Relaxed structures: amorphous Si19Se54.3Te26.7

A learned potential made each cell by melting and quenching, and set its density. DFT then relaxed only the atoms.

A cell of the glass (Se43Si15Te21), relaxed in r2SCAN-D3:
79
Lattice="13.8644 0 0 0 13.8644 0 0 0 13.8644" pbc="T T T"
Se 2.198 8.884 0.326
Se 4.067 4.291 0.498
Te 10.845 4.657 0.498
Si 10.684 13.615 1.191
Se 0.42 3.063 1.414
Se 8.57 12.692 1.403
Te 5.238 6.25 1.59
Te 6.236 2.017 1.671
Se 2.91 0.087 1.848
Te 8.966 9.029 1.953
Se 12.158 12.14 2.115
Te 1.955 4.922 2.247
Se 10.37 1.655 2.466
Te 13.033 8.876 2.521
Te 3.012 11.456 2.537
Si 8.317 0.701 2.648
Te 13.605 13.645 3.519
Se 6.762 3.698 3.565
Te 6.739 9.117 3.644
Te 5.536 11.578 3.737
Te 2.965 8.437 4.087
Te 10.788 8.884 4.112
Se 0.099 5.519 4.325
Si 0.506 7.68 4.355
Se 7.865 0.323 4.863
Se 4.403 1.035 5.075
Se 1.066 2.198 5.132
Si 6.432 2.077 5.178
Te 3.68 4.87 5.574
Se 12.383 13.574 5.818
Se 2.21 11.831 6.03
Si 3.066 2.527 6.193
Si 2.208 9.54 6.223
Se 6.69 6.731 6.304
Se 0.094 8.653 6.409
Se 11.612 3.398 6.53
Si 13.168 1.704 6.553
Te 9.116 6.24 6.765
Se 6.967 3.021 7.165
Si 5.618 4.88 7.154
Se 9.608 10.853 7.552
Se 5.69 12.272 7.803
Se 3.626 8.973 7.936
Se 1.353 5.416 8.017
Se 9.177 0.464 8.148
Se 3.236 2.048 8.393
Se 1.922 12.186 8.365
Si 3.906 11.113 8.701
Se 13.587 1.623 8.782
Si 11.823 3.065 8.777
Te 10.839 9.11 8.976
Si 2.922 4.201 9.15
Se 9.151 7.261 9.103
Se 4.968 5.233 9.334
Si 9.655 12.38 9.253
Te 9.729 2.236 9.89
Se 11.822 12.371 9.952
Si 6.157 12.47 10.017
Se 12.092 4.901 10.129
Si 0.457 5.47 10.112
Se 5.923 0.816 10.605
Se 0.421 7.581 10.95
Se 4.525 11.103 10.901
Se 8.148 11.715 10.89
Se 1.949 4.091 11.215
Te 1.237 0.375 11.939
Si 11.946 12.201 12.249
Se 7.49 0.551 12.45
Se 8.888 7.028 12.389
Se 0.352 11.859 12.431
Se 11.245 0.425 12.971
Se 7.53 8.791 13.043
Se 10.827 10.606 13.249
Te 3.589 0.203 13.255
Se 7.651 2.642 13.444
Se 13.062 3.82 13.422
Te 0.875 6.9 13.458
Te 4.789 8.196 13.569
Te 11.037 7.361 13.76

A cell of the glass (Se43Si15Te21), relaxed in r2SCAN-D3:
79
Lattice="13.8644 0 0 0 13.8644 0 0 0 13.8644" pbc="T T T"
Si 12.974 4.884 0.377
Se 4.581 13.259 0.426
Si 2.617 0.564 0.462
Se 0.764 13.094 0.511
Si 1.376 3.116 0.746
Se 1.337 5.386 0.742
Te 10.614 13.103 0.849
Si 3.792 11.14 0.879
Se 12.989 2.704 1.006
Se 5.652 9.832 1.038
Se 11.533 6.303 1.406
Se 4.723 6.199 1.638
Se 8.177 12.32 1.691
Se 8.64 8.395 1.803
Se 2.574 1.943 2.304
Te 12.631 9.685 2.275
Si 4.723 8.32 2.481
Se 2.515 8.765 2.827
Se 11.947 12.163 2.754
Se 2.772 11.102 2.927
Se 7.946 4.974 2.977
Te 8.842 10.521 3.306
Se 7.301 1.359 3.439
Si 5.933 5.89 3.529
Te 11.247 5.286 3.731
Se 11.048 1.299 4.035
Se 5.972 7.992 4.394
Si 7.2 3.402 4.456
Se 13.095 9.09 4.702
Te 0.391 13.224 4.799
Se 5.154 4.261 4.944
Se 13.505 5.537 4.85
Si 8.974 1.185 4.978
Te 0.485 3.155 5.038
Si 12.257 0.579 5.841
Te 10.911 9.32 6.008
Te 8.78 12.804 6.05
Te 9.603 6.838 6.077
Se 8.517 3.021 6.29
Te 2.112 13.085 6.966
Se 13.018 2.322 7.089
Se 2.327 10.581 7.242
Se 1.445 6.781 7.273
Se 10.991 13.168 7.313
Te 8.051 9.905 8.016
Se 4.827 6.254 8.291
Se 8.543 7.453 8.407
Te 4.671 2.307 8.452
Se 0.38 10.045 8.558
Si 2.692 5.776 8.914
Te 2.219 3.29 9.022
Si 0.554 7.83 9.086
Te 4.525 9.399 9.382
Se 12.167 7.581 9.461
Te 9.15 11.329 10.029
Te 13.133 13.148 10.031
Se 5.248 11.835 10.105
Se 7.687 4.824 10.254
Si 5.812 6.134 10.369
Te 9.767 1.443 10.531
Se 5.793 1.49 10.609
Se 1.852 6.9 10.732
Se 1.73 12.963 10.692
Te 12.406 1.779 11.068
Se 6.101 8.241 11.129
Se 7.021 11.418 11.542
Si 6.374 3.494 11.577
Si 12.029 7.199 11.728
Se 4.619 4.91 11.903
Se 12.481 4.966 11.997
Se 9.763 7.492 12.081
Te 12.775 10.693 12.089
Si 1.156 11.748 12.556
Se 2.333 2.185 12.735
Te 8.256 0.766 12.754
Se 13.48 8.336 13.049
Se 2.721 10.165 12.979
Te 9.535 9.548 13.535
Se 7.386 3.033 13.584

A cell of the glass (Se43Si15Te21), relaxed in r2SCAN-D3:
79
Lattice="13.8644 0 0 0 13.8644 0 0 0 13.8644" pbc="T T T"
Se 8.528 3.099 0.341
Si 0.043 12.436 0.258
Si 13.524 5.122 0.495
Se 12.08 13.763 0.687
Te 3.041 6.203 0.855
Si 6.54 3.966 1.076
Te 5.011 1.945 1.187
Se 11.484 10.231 1.761
Si 2.509 12.956 1.815
Se 4.669 12.194 1.862
Se 0.935 11.311 2.05
Si 11.193 12.435 2.341
Se 7.741 6.979 2.486
Te 8.773 13.108 2.597
Se 10.034 6.582 2.741
Se 13.38 5.206 2.762
Se 13.068 2.881 3.129
Se 6.583 5.027 3.104
Se 4.182 8.389 3.072
Si 3.792 2.105 3.408
Se 2.073 0.569 3.504
Se 3.099 4.238 3.497
Te 10.63 2.6 3.685
Te 1.825 7.783 3.915
Te 4.425 10.784 3.986
Se 12.362 12.731 4.287
Si 10.158 7.084 4.974
Se 8.679 12.476 5.077
Se 5.19 1.843 5.244
Se 12.329 7.286 5.523
Se 9.003 8.962 5.607
Si 10.696 13.353 5.736
Te 1.759 4.885 5.755
Se 10.666 1.765 6.101
Se 5.718 7.283 6.2
Te 4.906 13.33 6.173
Se 9.042 5.515 6.277
Te 1.763 9.232 6.271
Se 2.128 2.5 6.696
Si 7.892 7.414 6.849
Te 2.206 12.975 6.907
Te 5.386 4.961 7.149
Se 11.637 12.365 7.607
Te 11.866 5.95 7.824
Te 13.819 2.139 8.001
Se 0.498 5.552 8.349
Se 8.162 11.326 8.307
Te 2.027 7.686 8.557
Te 5.246 1.44 8.991
Se 8.032 7.584 9.132
Si 10.221 11.605 9.243
Se 4.944 10.075 9.283
Te 4.175 5.457 9.579
Si 7.197 9.644 9.558
Te 1.942 12.745 9.57
Se 10.935 4.038 9.986
Se 11.089 9.7 10.146
Te 8.105 3.778 10.216
Te 1.109 1.463 10.338
Te 6.78 0.083 10.755
Se 5.387 3.396 10.753
Se 10.34 12.964 11.102
Se 13.003 6.839 11.501
Si 5.172 10.619 11.509
Si 11.387 5.249 11.829
Se 7.294 9.795 11.827
Si 11.292 11.069 11.985
Se 5.025 12.808 12.185
Te 2.705 7.628 12.308
Se 13.543 11.037 12.351
Si 8.19 4.689 12.569
Se 9.619 6.437 12.645
Se 3.455 9.982 12.873
Se 6.139 5.453 13.226
Se 12.12 3.663 13.332
Se 1.678 4.411 13.536
Se 1.844 13.771 13.625
Se 13.037 7.287 13.827
Se 10.027 10.317 13.781

A cell of the glass (Se43Si15Te21), relaxed in r2SCAN-D3:
79
Lattice="13.8644 0 0 0 13.8644 0 0 0 13.8644" pbc="T T T"
Se 7.008 5.514 0.427
Se 1.499 13.73 0.375
Si 7.79 7.671 0.619
Si 13.234 8.102 1.229
Te 7.222 0.445 1.304
Te 1.775 8.844 1.263
Se 9.574 11.045 1.369
Se 6.296 9.143 1.513
Se 12.955 5.843 1.578
Te 4.486 2.176 1.946
Se 2.037 3.346 1.877
Se 9.572 7.223 1.961
Te 9.822 1.179 2.118
Te 0.965 12.659 2.571
Si 10.151 9.295 2.703
Te 3.977 6.084 2.935
Se 12.406 9.216 3.052
Si 8.898 11.824 3.416
Te 6.495 12.645 3.45
Se 2.077 7.679 3.51
Te 6.042 7.751 3.63
Te 0.646 2.356 3.727
Se 10.229 13.529 4.149
Te 6.974 2.89 4.541
Te 2.502 13.612 4.649
Se 9.238 9.961 4.712
Se 10.678 5.064 4.778
Se 0.676 4.595 5.06
Se 3.126 11.193 5.439
Te 4.473 3.71 5.71
Te 5.588 10.816 5.91
Te 8.3 5.487 5.993
Se 13.057 7.467 6.248
Si 11.447 5.896 6.712
Te 8.197 2.275 6.911
Se 8.21 13.566 6.937
Te 13.047 12.271 7.041
Se 12.698 0.867 7.181
Te 5.527 6.435 7.171
Si 0.494 4.078 7.291
Te 1.288 1.732 7.779
Se 4.43 2.538 7.821
Se 9.687 6.885 7.754
Te 5.938 12.832 7.799
Se 1.81 9.184 7.94
Se 12.231 4.228 8.094
Si 0.319 7.482 8.214
Se 1.71 5.662 8.452
Se 5.007 5.257 9.284
Se 7.011 9.235 9.317
Se 3.015 12.027 9.309
Se 13.033 11.659 9.541
Si 1.207 10.668 9.59
Se 8.826 10.727 9.613
Se 12.533 7.94 9.732
Se 10.742 2.058 10.236
Se 6.985 5.004 10.601
Se 7.212 0.46 10.663
Te 2.865 0.05 11.026
Si 7.979 12.208 11.144
Si 9.23 0.991 11.569
Si 6.716 9.103 11.562
Se 1.532 9.682 11.64
Si 13.713 8.138 11.668
Se 4.857 7.876 12.038
Si 10.978 3.304 12.143
Se 10.939 5.564 12.106
Se 0.829 6.153 12.188
Se 9.946 12.777 12.164
Se 6.301 11.23 12.337
Si 5.784 5.799 12.395
Se 8.647 8.358 12.486
Se 3.81 4.661 12.609
Te 4.561 2.276 13.063
Se 9.046 2.606 13.187
Se 12.967 2.935 13.217
Se 12.157 8.832 13.202
Se 3.469 12.755 13.211
Si 12.897 5.221 13.255

A cell of the glass (Se43Si15Te22), relaxed in r2SCAN-D3:
80
Lattice="13.9317 0 0 0 13.9317 0 0 0 13.9317" pbc="T T T"
Si 6.835 12.384 0.021
Te 4.995 4.429 0.067
Si 1.725 0.988 0.281
Si 12.376 9.538 0.331
Si 12.826 6.622 0.394
Se 5.311 10.7 0.393
Te 5.809 0.738 0.496
Se 10.87 7.808 0.592
Te 10.725 12.941 0.594
Se 0.352 8.351 0.793
Se 2.527 4.46 0.963
Se 2.095 12.8 1.068
Se 8.547 11.778 1.425
Se 13.039 4.786 1.722
Se 12.21 11.261 1.827
Se 2.517 2.352 1.967
Te 8.487 1.468 2.533
Se 9.405 5.447 2.469
Se 5.678 8.13 2.77
Te 11.289 1.472 2.991
Si 11.511 5.162 3.379
Te 8.024 3.785 3.865
Se 2.798 10.162 4.038
Se 6.464 11.464 4.132
Te 5.017 5.835 4.187
Si 5.048 9.696 4.254
Se 9.234 9.362 4.378
Se 12.254 6.952 4.572
Se 11.663 3.353 4.743
Se 2.575 6.458 4.718
Te 5.308 13.6 5.076
Te 4.585 3.21 5.636
Si 10.355 7.754 5.556
Se 11.294 12.297 5.622
Si 2.889 8.535 5.654
Se 8.695 6.313 6.14
Si 9.97 10.53 6.196
Se 9.106 1.209 6.293
Se 5.008 8.874 6.411
Te 0.957 2.79 6.938
Te 3.506 12.825 6.939
Se 13.502 0.651 6.971
Se 1.253 9.018 7.155
Si 9.901 13.243 7.162
Se 6.421 3.724 7.334
Se 11.128 8.928 7.334
Se 8.364 11.564 7.449
Te 10.105 4.838 7.651
Te 7.332 1.536 8.251
Se 3.414 6.194 8.425
Se 2.861 2.336 8.594
Si 1.489 7.386 8.748
Se 13.486 6.164 8.832
Si 12.779 0.503 9.143
Te 4.884 12.644 9.318
Se 10.757 13.378 9.293
Te 6.745 8.5 9.68
Se 9.791 6.077 9.817
Te 2.907 4.363 10.134
Te 4.468 10.028 10.062
Se 12.978 2.475 10.299
Se 0.232 13.126 10.425
Te 7.691 4.649 10.575
Se 1.441 8.335 10.85
Se 5.841 2.16 10.857
Si 13.387 7.219 10.852
Se 11.583 8.636 10.923
Si 0.309 1.118 11.631
Se 8.043 9.039 11.752
Se 7.446 12.658 11.769
Se 2.528 1.472 12.133
Si 7.115 0.969 12.244
Se 12.352 10.468 12.182
Se 13.205 5.522 12.367
Se 9.275 1.668 12.515
Te 3.347 11.642 13.049
Te 8.614 4.115 13.092
Te 4.789 7.052 13.167
Te 7.484 7.376 13.644
Se 13.403 1.237 13.761

A cell of the glass (Se43Si15Te21), relaxed in r2SCAN-D3:
79
Lattice="13.8644 0 0 0 13.8644 0 0 0 13.8644" pbc="T T T"
Se 0.755 0.908 0.139
Si 13.156 6.819 0.517
Se 0.995 10.886 0.498
Si 10.757 4.043 0.955
Se 12.975 4.635 1.116
Se 11.472 8.201 1.218
Se 4.981 5.035 1.349
Te 1.62 7.286 1.346
Te 5.263 9.107 1.384
Si 0.575 12.921 1.49
Se 4.124 12.937 1.567
Se 7.218 1.996 1.789
Se 12.183 12.892 2.013
Si 5.593 3.351 2.716
Te 7.878 8.005 2.971
Se 10.329 3.987 3.189
Se 3.896 1.988 3.426
Si 8.38 2.848 3.54
Se 8.862 10.228 3.54
Te 4.001 9.867 3.7
Se 0.979 7.198 3.841
Te 1.467 13.104 3.843
Si 12.843 13.266 4.188
Se 6.802 4.277 4.439
Te 2.444 3.771 4.508
Te 3.428 7.412 4.719
Te 13.45 9.784 4.722
Se 8.794 0.997 4.852
Se 12.612 1.578 4.872
Te 7.075 7.643 5.607
Te 11.573 7.994 5.614
Te 5.191 12.458 5.631
Se 11.948 11.832 5.665
Si 10.676 1.575 6.048
Te 7.59 10.308 6.082
Se 0.27 5.22 6.556
Se 10.645 3.726 6.834
Se 3.164 3.167 6.94
Se 3.321 11.579 6.878
Te 6.74 0.065 7.522
Se 10.882 0.105 7.775
Te 12.715 6.962 7.85
Si 1.794 4.606 8.119
Te 1.248 0.267 8.175
Se 6.047 9.605 8.194
Se 7.478 4.231 8.256
Se 13.424 2.098 8.716
Si 9.514 3.347 8.769
Se 2.919 6.422 8.957
Te 0.402 10.221 9.19
Se 9.366 1.121 9.341
Se 9.099 11.377 9.586
Si 6.823 11.128 9.685
Se 5.651 13.091 9.657
Se 0.82 3.66 9.947
Te 3.02 10.002 9.938
Te 13.607 12.721 10.032
Se 4.425 3.122 10.091
Si 6.481 4.073 10.294
Se 10.602 4.533 10.402
Si 3.885 5.278 10.696
Se 5.962 6.119 11.16
Se 9.694 8.228 11.554
Si 8.83 10.336 11.603
Se 7.566 2.619 11.698
Se 6.569 10.25 11.797
Se 13.162 7.291 12.134
Se 2.966 8.684 12.101
Te 2.349 0.252 12.165
Si 9.514 3.685 12.226
Se 2.484 5.328 12.504
Se 11.918 10.964 12.62
Si 11.521 8.697 12.837
Se 9.724 11.435 13.383
Te 4.757 0.59 13.537
Se 10.636 2.163 13.52
Se 3.627 3.658 13.746
Se 9.33 5.415 13.705
Te 3.488 10.831 13.669
